Relaxed surfaces of LiMnTiO4 (P4322)

Miller indices refer to the conventional cell with roughly a = 5.8 Å, c = 8.7 Å. A slab's termination, or an adsorbate's site, needn't be the most stable one. Unless it was free, the lattice is the bulk crystal's, which may come from another functional.

A (001) slab with H2O added as an adsorbate (H2Li8Mn8O33Ti8), relaxed in r2SCAN+U with the first 15 atoms held:
59
Lattice="8.2161 0 0 0 8.2161 0 0 0 23.4913" pbc="T T F"
Li 6.888 0.544 6.934
O 3.219 2.75 7.076
O 7.011 3.142 7.14
O 5.226 4.907 7.136
O 7.32 6.906 7.05
O 2.89 7.337 7.079
O 0.992 0.795 7.161
Mn 5.097 3.011 7.179
Mn 1.01 7.093 7.163
Ti 2.827 0.951 7.415
O 5.052 1.053 7.413
Ti 7.025 5.002 7.421
O 0.891 5.164 7.448
Li 4.046 6.111 8.083
Li 0.065 2.145 8.32
O 7.064 0.867 9.299
Ti 5.195 1.009 9.334
O 3.097 1.101 9.283
Ti 1.119 5.153 9.314
O 7.218 5.186 9.292
O 4.965 2.92 9.383
Mn 3.083 3.072 9.375
O 2.981 4.999 9.387
O 0.853 7.038 9.388
Mn 7.174 7.15 9.426
O 1.148 3.174 9.57
O 5.241 7.272 9.563
Li 6.026 4.112 10.486
Li 1.925 8.212 10.496
O 5.255 0.944 11.416
O 1.146 5.054 11.432
Mn 7.188 1.044 11.605
O 0.868 1.193 11.611
Ti 1.117 3.097 11.633
O 2.973 3.231 11.618
Mn 3.077 5.163 11.559
O 4.965 5.29 11.619
O 7.089 7.339 11.598
O 7.222 3.011 11.677
O 3.108 7.132 11.701
Ti 5.223 7.192 11.676
Li 4.124 2.066 12.753
Li 8.148 6.236 12.86
Ti 6.98 3.174 13.542
O 4.998 7.153 13.541
O 0.924 3.073 13.572
Ti 2.915 7.309 13.565
Mn 0.986 1.104 13.81
O 5.175 3.314 13.837
Mn 5.122 5.216 13.824
O 1.109 7.424 13.841
O 2.915 0.944 13.935
O 7.331 1.35 13.882
O 7.013 5.013 13.89
O 3.203 5.461 14.003
Li 2.194 4.029 14.632
H 3.083 1.992 15.236
O 2.877 2.73 15.872
H 3.654 2.81 16.429

A (001) slab with NH3 added as an adsorbate (H3Li8Mn8NO32Ti8), relaxed in r2SCAN+U with the first 15 atoms held:
60
Lattice="8.2161 0 0 0 8.2161 0 0 0 23.4913" pbc="T T F"
Li 6.888 0.544 6.934
O 3.219 2.75 7.076
O 7.011 3.142 7.14
O 5.226 4.907 7.136
O 7.32 6.906 7.05
O 2.89 7.337 7.079
O 0.992 0.795 7.161
Mn 5.097 3.011 7.179
Mn 1.01 7.093 7.163
Ti 2.827 0.951 7.415
O 5.052 1.053 7.413
Ti 7.025 5.002 7.421
O 0.891 5.164 7.448
Li 4.046 6.111 8.083
Li 0.065 2.145 8.32
O 7.067 0.865 9.298
Ti 5.196 1.007 9.336
O 3.097 1.099 9.283
Ti 1.123 5.154 9.315
O 7.217 5.186 9.293
O 4.966 2.917 9.377
Mn 3.084 3.072 9.376
O 2.986 4.999 9.381
O 0.853 7.037 9.382
Mn 7.173 7.148 9.428
O 1.149 3.176 9.579
O 5.242 7.271 9.574
Li 6.029 4.109 10.488
Li 1.925 8.214 10.498
O 5.254 0.946 11.417
O 1.152 5.054 11.423
Mn 7.189 1.049 11.609
O 0.866 1.195 11.615
Ti 1.122 3.102 11.635
O 2.976 3.231 11.623
Mn 3.086 5.165 11.556
O 4.97 5.289 11.626
O 7.09 7.345 11.602
O 7.217 3.012 11.685
O 3.109 7.128 11.694
Ti 5.225 7.198 11.684
Li 4.118 2.061 12.775
Li 8.138 6.255 12.888
O 4.991 7.155 13.544
O 0.929 3.083 13.572
Ti 6.987 3.18 13.551
Ti 2.911 7.309 13.559
Mn 1.007 1.116 13.81
Mn 5.117 5.214 13.827
O 2.921 0.935 13.895
O 7.347 1.367 13.908
O 5.176 3.312 13.864
O 7.01 5.019 13.903
O 1.106 7.433 13.86
O 3.201 5.453 13.996
Li 2.197 4.029 14.63
H 3.218 2.061 15.53
N 3.054 2.897 16.099
H 3.976 3.263 16.303
H 2.646 2.594 16.975

A (001) slab with NH3 added as an adsorbate (H3Li8Mn8NO32Ti8), relaxed in r2SCAN+U with the first 15 atoms held:
60
Lattice="8.2161 0 0 0 8.2161 0 0 0 23.4913" pbc="T T F"
Li 6.888 0.544 6.934
O 3.219 2.75 7.076
O 7.011 3.142 7.14
O 5.226 4.907 7.136
O 7.32 6.906 7.05
O 2.89 7.337 7.079
O 0.992 0.795 7.161
Mn 5.097 3.011 7.179
Mn 1.01 7.093 7.163
Ti 2.827 0.951 7.415
O 5.052 1.053 7.413
Ti 7.025 5.002 7.421
O 0.891 5.164 7.448
Li 4.046 6.111 8.083
Li 0.065 2.145 8.32
O 7.063 0.854 9.271
O 3.103 1.106 9.288
Ti 5.206 1.053 9.324
Ti 1.132 5.147 9.329
O 7.217 5.182 9.294
O 4.97 2.928 9.383
Mn 3.075 3.073 9.393
O 2.984 4.983 9.402
O 0.862 7.032 9.394
Mn 7.194 7.138 9.437
O 5.226 7.245 9.528
O 1.149 3.163 9.575
Li 6.043 4.103 10.504
Li 1.959 8.164 10.574
O 5.216 0.916 11.365
O 1.093 5.03 11.425
Ti 5.064 7.13 11.46
Mn 7.146 0.975 11.601
O 0.829 1.156 11.573
Ti 1.065 3.062 11.625
O 4.966 5.261 11.63
O 7.019 7.304 11.579
O 7.18 2.96 11.688
O 2.924 3.223 11.721
Mn 3.032 5.18 11.684
O 3.177 7.097 11.75
Li 4.125 1.903 12.645
Li 8.177 6.169 12.807
O 0.873 2.986 13.565
Ti 6.964 3.088 13.552
O 5.105 7.153 13.596
Mn 0.956 1.013 13.745
O 7.252 1.231 13.849
O 5.123 3.242 13.821
Mn 5.153 5.143 13.806
O 2.861 0.963 13.855
O 7.012 4.924 13.89
O 3.258 5.33 13.865
O 1.086 7.362 13.852
Li 2.746 3.47 14.014
H 5.797 7.707 13.995
Ti 2.903 7.3 14.077
N 3.231 7.27 15.965
H 3.152 6.441 16.537
H 3.282 8.093 16.547

A (001) slab with NH3 added as an adsorbate (H3Li8Mn8NO32Ti8), relaxed in r2SCAN+U with the first 15 atoms held:
60
Lattice="8.2161 0 0 0 8.2161 0 0 0 23.4913" pbc="T T F"
Li 6.888 0.544 6.934
O 3.219 2.75 7.076
O 7.011 3.142 7.14
O 5.226 4.907 7.136
O 7.32 6.906 7.05
O 2.89 7.337 7.079
O 0.992 0.795 7.161
Mn 5.097 3.011 7.179
Mn 1.01 7.093 7.163
Ti 2.827 0.951 7.415
O 5.052 1.053 7.413
Ti 7.025 5.002 7.421
O 0.891 5.164 7.448
Li 4.046 6.111 8.083
Li 0.065 2.145 8.32
O 7.069 0.862 9.292
Ti 5.196 0.991 9.324
O 3.096 1.101 9.287
Ti 1.128 5.159 9.314
O 7.22 5.182 9.293
O 4.963 2.912 9.383
Mn 3.087 3.07 9.382
O 2.987 4.992 9.394
O 0.86 7.036 9.387
Mn 7.176 7.142 9.441
O 1.152 3.174 9.581
O 5.243 7.268 9.563
Li 6.022 4.116 10.475
Li 1.946 8.197 10.537
O 5.259 0.934 11.397
O 1.125 5.062 11.421
Mn 7.187 1.03 11.578
O 0.851 1.189 11.598
Ti 1.083 3.115 11.617
Mn 3.065 5.204 11.593
O 4.968 5.293 11.602
O 7.086 7.337 11.603
O 7.201 3 11.685
O 2.95 3.252 11.702
Ti 5.194 7.187 11.7
O 3.134 7.145 11.768
Li 4.182 1.965 12.613
Li 8.156 6.223 12.91
O 0.922 3.057 13.556
Ti 6.962 3.147 13.552
O 5.049 7.126 13.568
Ti 2.931 7.333 13.725
O 2.897 1.016 13.794
Mn 0.985 1.109 13.767
O 5.117 3.28 13.808
Mn 5.123 5.192 13.785
O 7.327 1.351 13.936
Li 2.805 3.49 13.922
O 7.005 4.972 13.921
O 3.219 5.36 13.894
O 1.128 7.427 13.913
N 3.495 7.465 15.902
H 4.448 7.814 15.872
H 3.487 6.569 16.374
H 2.931 8.12 16.428

A (001) slab with NH3 added as an adsorbate (H3Li8Mn8NO32Ti8), relaxed in r2SCAN+U with the first 15 atoms held:
60
Lattice="8.2161 0 0 0 8.2161 0 0 0 23.4913" pbc="T T F"
Li 6.888 0.544 6.934
O 3.219 2.75 7.076
O 7.011 3.142 7.14
O 5.226 4.907 7.136
O 7.32 6.906 7.05
O 2.89 7.337 7.079
O 0.992 0.795 7.161
Mn 5.097 3.011 7.179
Mn 1.01 7.093 7.163
Ti 2.827 0.951 7.415
O 5.052 1.053 7.413
Ti 7.025 5.002 7.421
O 0.891 5.164 7.448
Li 4.046 6.111 8.083
Li 0.065 2.145 8.32
O 7.073 0.866 9.277
Ti 5.211 1.012 9.328
O 3.096 1.102 9.286
Ti 1.119 5.139 9.311
O 7.221 5.179 9.293
O 4.964 2.913 9.395
Mn 3.077 3.06 9.406
O 2.985 4.981 9.386
O 0.861 7.031 9.376
Mn 7.187 7.148 9.419
O 1.148 3.174 9.599
O 5.25 7.267 9.561
Li 1.922 0.007 10.488
Li 6.054 4.089 10.522
O 5.26 0.933 11.399
O 1.132 5.066 11.419
Mn 3.065 5.173 11.542
Mn 7.193 1.056 11.64
O 0.872 1.205 11.595
O 4.958 5.284 11.597
Ti 5.241 7.18 11.638
O 7.097 7.337 11.581
Ti 1.036 3.123 11.682
O 2.947 3.256 11.741
O 3.111 7.137 11.679
O 7.226 3.005 11.768
Li 4.192 1.95 12.651
Li 8.174 6.22 12.843
O 5.003 7.157 13.521
Ti 2.94 7.308 13.545
O 0.961 3.032 13.618
Ti 6.948 3.148 13.732
O 2.924 0.951 13.845
Mn 1.009 1.067 13.766
O 7.342 1.274 13.828
O 6.997 5.017 13.807
Mn 5.122 5.233 13.769
O 1.136 7.395 13.848
O 5.111 3.305 13.883
Li 2.83 3.532 13.928
O 3.224 5.414 13.953
N 7.345 3.167 15.947
H 0.079 3.5 16.057
H 7.273 2.23 16.325
H 6.734 3.785 16.467
